Relaxed crystal structures

ZrV2O5 (Cmcm), relaxed in r2SCAN+U:
{"group": "Cmcm", "cell": {"a": 3.184, "b": 5.387, "c": 22.957}, "sites": [["Zr", "4a", 0, 0, 0], ["V", "8f", 0, 0.3535, 0.189], ["O", "4c", 0, 0.0425, 0.25], ["O", "8f", 0, 0.3174, 0.6595], ["O", "8f", 0, 0.3351, 0.044]]}

ZrV2O5 (Cmcm), relaxed in r2SCAN+U:
{"group": "Cmcm", "cell": {"a": 3.803, "b": 10.061, "c": 10.351}, "sites": [["Zr", "4c", 0, 0.1925, 0.25], ["V", "8f", 0, 0.1364, 0.5544], ["O", "4c", 0, 0.7723, 0.25], ["O", "8f", 0, 0.0455, 0.116], ["O", "8f", 0, 0.3071, 0.0674]]}

TiV2O5 (Cmcm), relaxed in r2SCAN+U:
{"group": "Cmcm", "cell": {"a": 3.736, "b": 9.914, "c": 9.893}, "sites": [["Ti", "4c", 0, 0.1864, 0.25], ["V", "8f", 0, 0.139, 0.5576], ["O", "4c", 0, 0.7532, 0.25], ["O", "8f", 0, 0.0494, 0.1196], ["O", "8f", 0, 0.306, 0.075]]}

ZrV2O5 (P21/c), relaxed in r2SCAN+U:
{"group": "P2_1/c", "cell": {"a": 12.589, "b": 5.121, "c": 5.398, "beta": 96.97}, "sites": [["Zr", "4e", 0.4074, 0.969, 0.2095], ["V", "4e", 0.0899, -0.0031, 0.2006], ["V", "4e", 0.2043, 0.0136, 0.7985], ["O", "4e", 0.0593, 0.1601, 0.8485], ["O", "4e", 0.1423, 0.7042, -0.0087], ["O", "4e", 0.25, 0.1519, 0.1622], ["O", "4e", 0.3387, 0.8478, 0.8408], ["O", "4e", 0.4752, 0.2418, 0.4721]]}

ZrV2O5 (P21/c), relaxed in r2SCAN+U:
{"group": "P2_1/c", "cell": {"a": 25.246, "b": 5.105, "c": 5.402, "beta": 97.27}, "sites": [["Zr", "4e", 0.3515, 0.034, 0.2259], ["Zr", "4e", 0.4439, 0.9633, 0.801], ["V", "4e", 0.0435, -0.0009, 0.2021], ["V", "4e", 0.1032, 0.0032, 0.8078], ["V", "4e", 0.1927, 0.0024, 0.2131], ["V", "4e", 0.2497, 0.9857, 0.8126], ["O", "4e", 0.0274, 0.1584, 0.8437], ["O", "4e", 0.075, 0.7021, 0.015], ["O", "4e", 0.1179, 0.1531, 0.1639], ["O", "4e", 0.1773, 0.8403, 0.86], ["O", "4e", 0.2187, 0.2966, 0.0045], ["O", "4e", 0.2728, 0.8482, 0.1762], ["O", "4e", 0.3169, 0.1505, 0.8562], ["O", "4e", 0.3869, 0.762, 0.4922], ["O", "4e", 0.4094, 0.2496, 0.5466], ["O", "4e", 0.4866, 0.8183, 0.1451]]}

ZrV2O5 (C2/c), relaxed in r2SCAN+U:
{"group": "C2/c", "cell": {"a": 12.886, "b": 4.997, "c": 5.655, "beta": 102.49}, "sites": [["Zr", "4c", 0.25, 0.25, 0], ["V", "8f", 0.0572, 0.7442, 0.071], ["O", "4e", 0, 0.4522, 0.25], ["O", "8f", 0.092, 0.9099, 0.4301], ["O", "8f", 0.1972, 0.5891, 0.1536]]}

ZrV2O5 (Cc), relaxed in r2SCAN+U:
{"group": "Cc", "cell": {"a": 63.148, "b": 5.095, "c": 5.461, "beta": 98.28}, "sites": [["Zr", "4a", 0.14, 0.7838, 0.25], ["Zr", "4a", 0.177, 0.7133, 0.8342], ["Zr", "4a", 0.2218, 0.7871, 0.243], ["Zr", "4a", 0.2588, 0.716, 0.8215], ["Zr", "4a", 0.3034, 0.7617, 0.2182], ["V", "4a", 0.9012, 0.7483, 0.1526], ["V", "4a", 0.9239, 0.7477, 0.7575], ["V", "4a", 0.9593, 0.7522, 0.1793], ["V", "4a", 0.9819, 0.7535, 0.7855], ["V", "4a", 0.0172, 0.7509, 0.1983], ["V", "4a", 0.0406, 0.7527, 0.8054], ["V", "4a", 0.0767, 0.7519, 0.2257], ["V", "4a", 0.0992, 0.7366, 0.8288], ["V", "4a", 0.3423, 0.7457, 0.6267], ["V", "4a", 0.3658, 0.7498, 0.2377], ["O", "4a", 0.895, 0.9006, 0.8014], ["O", "4a", 0.9125, 0.4331, 0.9549], ["O", "4a", 0.9303, 0.9001, 0.1109], ["O", "4a", 0.9529, 0.599, 0.8276], ["O", "4a", 0.9705, 0.0679, 0.9828], ["O", "4a", 0.9885, 0.5985, 0.1361], ["O", "4a", 0.0107, 0.9071, 0.84], ["O", "4a", 0.0294, 0.4497, 0.0102], ["O", "4a", 0.0468, 0.9017, 0.1633], ["O", "4a", 0.0703, 0.5913, 0.8713], ["O", "4a", 0.087, 0.0481, 0.0193], ["O", "4a", 0.1085, 0.596, 0.1916], ["O", "4a", 0.1261, 0.9039, 0.8818], ["O", "4a", 0.1541, 0.5126, 0.5177], ["O", "4a", 0.1633, 0.0019, 0.5814], ["O", "4a", 0.1943, 0.5609, 0.1757], ["O", "4a", 0.2046, 0.9379, 0.9004], ["O", "4a", 0.2359, 0.5017, 0.4982], ["O", "4a", 0.2446, 0.9931, 0.5597], ["O", "4a", 0.2744, 0.575, 0.1755], ["O", "4a", 0.2887, 0.9247, 0.8868], ["O", "4a", 0.3145, 0.5861, 0.5615], ["O", "4a", 0.3351, 0.9133, 0.2687], ["O", "4a", 0.3548, 0.4491, 0.4398], ["O", "4a", 0.3718, 0.8998, 0.5927]]}

ZrV2O5 (Cmc21), relaxed in r2SCAN+U:
{"group": "Cmc2_1", "cell": {"a": 3.85, "b": 10.149, "c": 10.195}, "sites": [["Zr", "4a", 0, 0.1348, 0.565], ["V", "4a", 0, 0.1845, 0.2525], ["V", "4a", 0, 0.141, 0.9358], ["O", "4a", 0, 0.7559, 0.2515], ["O", "4a", 0, 0.0556, 0.1127], ["O", "4a", 0, 0.0423, 0.3815], ["O", "4a", 0, 0.305, 0.076], ["O", "4a", 0, 0.3017, 0.4259]]}

ZrV2O5 (Pmc21), relaxed in r2SCAN+U:
{"group": "Pmc2_1", "cell": {"a": 6.099, "b": 6.352, "c": 8.388}, "sites": [["Zr", "2a", 0, 0.1549, 0], ["Zr", "2a", 0, 0.3434, 0.349], ["V", "2b", 0.5, 0.1676, 0.3429], ["V", "2b", 0.5, 0.3243, 0.0048], ["V", "4c", 0.2485, 0.257, 0.6736], ["O", "2a", 0, 0.0752, 0.7382], ["O", "2a", 0, 0.4403, 0.5972], ["O", "2b", 0.5, 0.1254, 0.8044], ["O", "2b", 0.5, 0.3762, 0.5491], ["O", "4c", 0.2141, 0.1067, 0.4663], ["O", "4c", 0.2182, 0.3914, 0.877], ["O", "4c", 0.2693, 0.248, 0.1738]]}

ZrO2 (I41/amd), relaxed in r2SCAN+U:
{"group": "I4_1/amd", "origin": 1, "cell": {"a": 4.014, "c": 10.696}, "sites": [["Zr", "4a", 0, 0, 0], ["O", "8e", 0, 0, 0.2014]]}

ZrV2O5 (Cmcm), relaxed in r2SCAN:
{"group": "Cmcm", "cell": {"a": 3.794, "b": 10.024, "c": 10.34}, "sites": [["Zr", "4c", 0, 0.1941, 0.25], ["V", "8f", 0, 0.1358, 0.5538], ["O", "4c", 0, 0.7743, 0.25], ["O", "8f", 0, 0.0458, 0.1162], ["O", "8f", 0, 0.3081, 0.0668]]}

ZrV2O5 (Cmcm), relaxed in HSE06:
{"group": "Cmcm", "cell": {"a": 3.79, "b": 10.045, "c": 10.309}, "sites": [["Zr", "4c", 0, 0.1924, 0.25], ["V", "8f", 0, 0.1364, 0.5534], ["O", "4c", 0, 0.7713, 0.25], ["O", "8f", 0, 0.0459, 0.1155], ["O", "8f", 0, 0.3068, 0.068]]}

ZrV2O5 (P21/c), relaxed in HSE06:
{"group": "P2_1/c", "cell": {"a": 24.833, "b": 5.113, "c": 5.432, "beta": 97.33}, "sites": [["Zr", "4e", 0.3503, 0.0355, 0.2223], ["Zr", "4e", 0.4435, 0.9629, 0.801], ["V", "4e", 0.0448, -0.0021, 0.2094], ["V", "4e", 0.1019, -0.0018, 0.8079], ["V", "4e", 0.1924, 0.0021, 0.2162], ["V", "4e", 0.2467, 0.995, 0.8114], ["O", "4e", 0.0285, 0.1496, 0.8551], ["O", "4e", 0.0733, 0.6871, 0.0095], ["O", "4e", 0.118, 0.1493, 0.1581], ["O", "4e", 0.1756, 0.8413, 0.8702], ["O", "4e", 0.2184, 0.3121, 0.0149], ["O", "4e", 0.2697, 0.8567, 0.1654], ["O", "4e", 0.3162, 0.1463, 0.8523], ["O", "4e", 0.3858, 0.7648, 0.4891], ["O", "4e", 0.409, 0.2519, 0.5497], ["O", "4e", 0.4864, 0.817, 0.1425]]}

ZrV2O5 (Cmcm), relaxed in r2SCAN+U+rVV10:
{"group": "Cmcm", "cell": {"a": 3.796, "b": 10.03, "c": 10.323}, "sites": [["Zr", "4c", 0, 0.193, 0.25], ["V", "8f", 0, 0.1364, 0.5547], ["O", "4c", 0, 0.7731, 0.25], ["O", "8f", 0, 0.0454, 0.1163], ["O", "8f", 0, 0.3076, 0.067]]}

ZrV2O5 (P21/c), relaxed in r2SCAN+U+rVV10:
{"group": "P2_1/c", "cell": {"a": 25.178, "b": 5.099, "c": 5.383, "beta": 97.26}, "sites": [["Zr", "4e", 0.3516, 0.0338, 0.2262], ["Zr", "4e", 0.4438, 0.9633, 0.801], ["V", "4e", 0.0435, -0.001, 0.2021], ["V", "4e", 0.1033, 0.0034, 0.8075], ["V", "4e", 0.1927, 0.0021, 0.2129], ["V", "4e", 0.2497, 0.9856, 0.812], ["O", "4e", 0.0275, 0.1585, 0.8433], ["O", "4e", 0.075, 0.702, 0.0146], ["O", "4e", 0.118, 0.1529, 0.1641], ["O", "4e", 0.1772, 0.8403, 0.8595], ["O", "4e", 0.2188, 0.2964, 0.0042], ["O", "4e", 0.2728, 0.8492, 0.1769], ["O", "4e", 0.3171, 0.148, 0.8536], ["O", "4e", 0.3867, 0.762, 0.4939], ["O", "4e", 0.4095, 0.2487, 0.5445], ["O", "4e", 0.4863, 0.8213, 0.1479]]}

ZrV2O5 (Pnma), relaxed in r2SCAN+U:
{"group": "Pnma", "cell": {"a": 5.439, "b": 11.976, "c": 5.06}, "sites": [["Zr", "4c", 0.2475, 0.25, 0.0289], ["V", "8d", 0.1795, 0.0853, 0.5059], ["O", "4c", 0.1175, 0.25, 0.6419], ["O", "8d", 0.0255, 0.6452, 0.7971], ["O", "8d", 0.1711, 0.5644, 0.3483]]}
